Relaxed surfaces of MnPd (P4/mmm)

Miller indices refer to the conventional cell with roughly a = 2.9 Å, c = 3.6 Å. A slab's termination, or an adsorbate's site, needn't be the most stable one. Unless it was free, the lattice is the bulk crystal's, which may come from another functional.

A (101) slab (8 Mn and 8 Pd atoms), relaxed in RPBE:
16
Lattice="5.49 0 0 2.5217 4.8767 0 0 0 21.0744" pbc="T T F"
Mn 3.964 2.413 7.15
Mn 7.97 4.851 7.15
Pd 6.683 2.397 7.165
Pd 5.199 4.835 7.165
Mn 1.479 0.9 9.365
Pd 4.221 0.898 9.419
Pd 2.737 3.337 9.419
Mn 5.484 3.338 9.365
Mn 2.974 1.81 11.709
Pd 5.722 1.812 11.655
Mn 6.98 4.249 11.709
Pd 4.238 4.25 11.655
Mn 0.488 0.297 13.925
Pd 3.26 0.313 13.91
Mn 4.494 2.736 13.925
Pd 1.776 2.752 13.91

A (101) slab with S added as an adsorbate (24 Mn, 24 Pd and 1 S atoms), relaxed in RPBE with the first 24 atoms held:
49
Lattice="8.0117 4.8767 0 -0.4467 9.7533 0 0 0 21.0744" pbc="T T F"
Pd 1.193 2.397 5.915
Mn 3.964 2.413 5.9
Pd 5.199 4.835 5.915
Mn 2.48 4.851 5.9
Mn 7.97 4.851 5.9
Mn 0.996 7.29 5.9
Pd 3.715 7.274 5.915
Mn 6.486 7.29 5.9
Pd 2.23 9.712 5.915
Mn 5.002 9.728 5.9
Pd 7.72 9.712 5.915
Pd 6.236 12.15 5.915
Mn 1.479 0.9 8.115
Mn -0.006 3.338 8.115
Mn 5.484 3.338 8.115
Mn 4 5.777 8.115
Mn 2.516 8.215 8.115
Mn 6.522 10.653 8.115
Pd 2.737 3.337 8.169
Pd 1.252 5.775 8.169
Pd 6.742 5.775 8.169
Pd -0.232 8.213 8.169
Pd 5.258 8.213 8.169
Pd 3.774 10.652 8.169
Pd 0.228 1.798 10.416
Pd 4.233 4.251 10.397
Pd 2.739 6.692 10.416
Pd 1.275 9.13 10.401
Mn 4.011 9.13 10.448
Pd 6.758 9.122 10.397
Mn 2.531 11.561 10.448
Pd 5.29 11.574 10.406
Mn 1.485 4.242 10.453
Mn 0.007 6.693 10.454
Mn 5.488 6.685 10.453
Mn 6.539 14.001 10.454
Pd 1.781 2.755 12.644
Pd 0.288 5.172 12.639
Pd 5.764 5.195 12.639
Pd 4.303 7.632 12.644
Pd 2.834 10.079 12.646
Mn 0.504 0.323 12.714
Mn 4.479 2.736 12.665
Mn 3.017 5.184 12.672
Mn 1.556 7.614 12.714
Mn 7.028 7.613 12.672
Mn 5.525 10.037 12.665
Pd 6.738 12.456 12.679
S 0.209 8.483 14.358

A (101) slab (24 Mn and 24 Pd atoms), relaxed in RPBE with the first 24 atoms held:
48
Lattice="8.0117 4.8767 0 -0.4467 9.7533 0 0 0 21.0744" pbc="T T F"
Pd 1.193 2.397 5.915
Mn 3.964 2.413 5.9
Pd 5.199 4.835 5.915
Mn 2.48 4.851 5.9
Mn 7.97 4.851 5.9
Mn 0.996 7.29 5.9
Pd 3.715 7.274 5.915
Mn 6.486 7.29 5.9
Pd 2.23 9.712 5.915
Mn 5.002 9.728 5.9
Pd 7.72 9.712 5.915
Pd 6.236 12.15 5.915
Mn 1.479 0.9 8.115
Mn -0.006 3.338 8.115
Mn 5.484 3.338 8.115
Mn 4 5.777 8.115
Mn 2.516 8.215 8.115
Mn 6.522 10.653 8.115
Pd 2.737 3.337 8.169
Pd 1.252 5.775 8.169
Pd 6.742 5.775 8.169
Pd -0.232 8.213 8.169
Pd 5.258 8.213 8.169
Pd 3.774 10.652 8.169
Pd 0.237 1.816 10.403
Pd 4.243 4.254 10.403
Pd 2.759 6.692 10.403
Pd 1.274 9.13 10.403
Pd 6.765 9.131 10.403
Pd 5.28 11.568 10.403
Mn 2.979 1.813 10.461
Mn 1.495 4.251 10.461
Mn 6.985 4.252 10.46
Mn 0.011 6.69 10.46
Mn 5.5 6.69 10.461
Mn 4.016 9.128 10.461
Mn 0.506 0.309 12.677
Mn 4.511 2.746 12.676
Pd 1.79 2.761 12.66
Pd 0.306 5.2 12.659
Mn 3.027 5.184 12.676
Pd 5.797 5.198 12.659
Mn 1.544 7.622 12.677
Pd 4.312 7.637 12.66
Mn 7.033 7.623 12.676
Pd 2.827 10.075 12.66
Mn 5.549 10.061 12.676
Pd 6.836 12.515 12.657
